Relaxed crystal structures

Cu2CdI4 (I-42m), relaxed in HSE06+D3:
{"group": "I-42m", "cell": {"a": 6.004, "c": 12.059}, "sites": [["Cu", "4d", 0, 0.5, 0.25], ["Cd", "2a", 0, 0, 0], ["I", "8i", 0.2265, 0.2265, 0.3736]]}

CdAl2Se4 (I-42m), relaxed in HSE06+D3:
{"group": "I-42m", "cell": {"a": 5.412, "c": 11.66}, "sites": [["Al", "4d", 0, 0.5, 0.25], ["Cd", "2a", 0, 0, 0], ["Se", "8i", 0.2206, 0.2206, 0.372]]}

PbAl2Te4 (I-42m), relaxed in HSE06+D3:
{"group": "I-42m", "cell": {"a": 5.932, "c": 13.935}, "sites": [["Al", "4d", 0, 0.5, 0.25], ["Pb", "2a", 0, 0, 0], ["Te", "8i", 0.2126, 0.2126, 0.361]]}

BeAl2Te4 (I-42m), relaxed in HSE06+D3:
{"group": "I-42m", "cell": {"a": 5.769, "c": 11.498}, "sites": [["Al", "4d", 0, 0.5, 0.25], ["Be", "2a", 0, 0, 0], ["Te", "8i", 0.2454, 0.2454, 0.39]]}
